Relaxed structures from a DFT study of the aqueous cleavage of the Si-O bond of Si(CH3)(OH)2-OSiH3 (a cluster model of a low-k organosilicate) by water (helped by ethylenediamine); 3 further explicit waters

They can include metastable forms and fragments. Learned potentials proposed many of the starting structures.

The reactants' complex (3 C, 24 H, 2 N, 7 O and 2 Si atoms, singlet), relaxed in B3LYP-D4 in a continuum of water:
38
pbc="F F F"
C -1.216 2.876 2.201
Si -0.554 1.229 1.652
O -1.736 0.081 1.809
O 0.056 1.232 0.165
O 0.633 0.832 2.759
Si 1.778 -0.3 3.06
O -1.386 1.728 -1.96
N 0.537 -1.144 -1.06
C -0.203 -2.305 -0.502
C -1.662 -2.332 -0.936
N -2.402 -1.126 -0.536
O 2.627 1.661 -0.113
O 3.386 -0.905 -0.636
O -0.377 -0.17 -3.646
H -2.017 3.216 1.525
H -0.422 3.64 2.199
H -1.633 2.82 3.22
H 1.563 -1.249 -0.939
H 0.337 -1.003 -2.069
H 1.63 -1.47 2.157
H 1.651 -0.761 4.466
H 3.131 0.279 2.871
H -0.835 1.604 -1.122
H -1.251 2.647 -2.232
H 0.289 -0.232 -0.569
H -1.994 -0.409 0.961
H -0.116 -2.252 0.593
H 0.294 -3.224 -0.844
H -2.126 -3.204 -0.451
H -1.714 -2.504 -2.027
H -2.235 -0.364 -1.197
H -3.405 -1.31 -0.574
H 2.746 2.241 -0.879
H 1.628 1.548 -0.014
H 3.713 -1.291 0.191
H 3.197 0.046 -0.419
H -1.124 -0.678 -3.996
H -0.787 0.553 -3.106

The products' complex (3 C, 24 H, 2 N, 7 O and 2 Si atoms, singlet), relaxed in B3LYP-D4 in a continuum of water:
38
pbc="F F F"
C 0.619 -2.146 3.286
Si 0.439 -0.754 2.088
O 1.507 -0.843 0.831
O -1.083 -0.778 1.456
O -1.398 1.056 -0.304
Si -2.873 1.53 -0.765
O 0.33 2.639 1.037
N 0.549 1.085 -2.143
C 0.541 -0.014 -3.147
C 1.244 -1.275 -2.676
N 0.641 -1.86 -1.468
O 0.733 0.655 2.895
O -3.327 -0.867 3.018
O 2.606 1.406 -0.182
H 0.457 -3.113 2.783
H 1.629 -2.155 3.727
H -0.112 -2.058 4.105
H 1.139 -1.215 -0.057
H -1.256 -0.069 0.736
H -3.396 2.666 0.055
H -2.888 1.992 -2.188
H -3.882 0.432 -0.66
H 1.171 2.445 0.578
H -0.354 2.126 0.524
H -0.214 0.981 -1.397
H 0.366 1.983 -2.603
H -0.511 -0.218 -3.398
H 1.043 0.351 -4.053
H 2.303 -1.052 -2.463
H 1.226 -1.977 -3.527
H -0.375 -1.923 -1.568
H 0.971 -2.821 -1.358
H 0.608 1.469 2.343
H 1.458 1.179 -1.648
H -3.322 -0.05 3.538
H -2.503 -0.82 2.473
H 2.341 0.56 0.264
H 3.572 1.453 -0.131

An intermediate (3 C, 24 H, 2 N, 7 O and 2 Si atoms, singlet), relaxed in B3LYP-D4 in a continuum of water:
38
pbc="F F F"
C -0.161 -2.295 2.355
Si -0.522 -1.298 0.795
O -2.049 -0.582 0.503
O 0.708 -1.071 -0.34
O -1.103 -2.746 -0.096
Si -0.37 -3.926 -0.929
O 0.037 -0.517 -2.901
N 2.435 1.066 -0.406
C 1.984 2.25 -1.149
C 1.091 3.156 -0.318
N -0.193 2.514 0.068
O -0.129 0.298 1.622
O -1.897 1.117 -1.747
O -2.035 1.427 3.167
H 0.501 -1.781 3.069
H -1.115 -2.49 2.876
H 0.277 -3.277 2.116
H -2.63 -1.232 0.081
H 1.285 -0.258 -0.238
H -0.063 -3.535 -2.335
H 0.912 -4.366 -0.307
H -1.265 -5.115 -0.993
H -0.281 -1.315 -3.35
H 0.289 -0.819 -1.988
H 3.139 0.57 -0.956
H 2.905 1.35 0.458
H 2.827 2.874 -1.498
H 1.44 1.913 -2.046
H 1.599 3.46 0.609
H 0.855 4.062 -0.891
H -0.743 2.179 -0.754
H -0.787 3.177 0.576
H -0.074 1.664 0.697
H 0.69 0.254 2.133
H -1.272 0.58 -2.288
H -2.053 0.549 -0.959
H -2.881 1.185 2.763
H -1.352 0.977 2.6
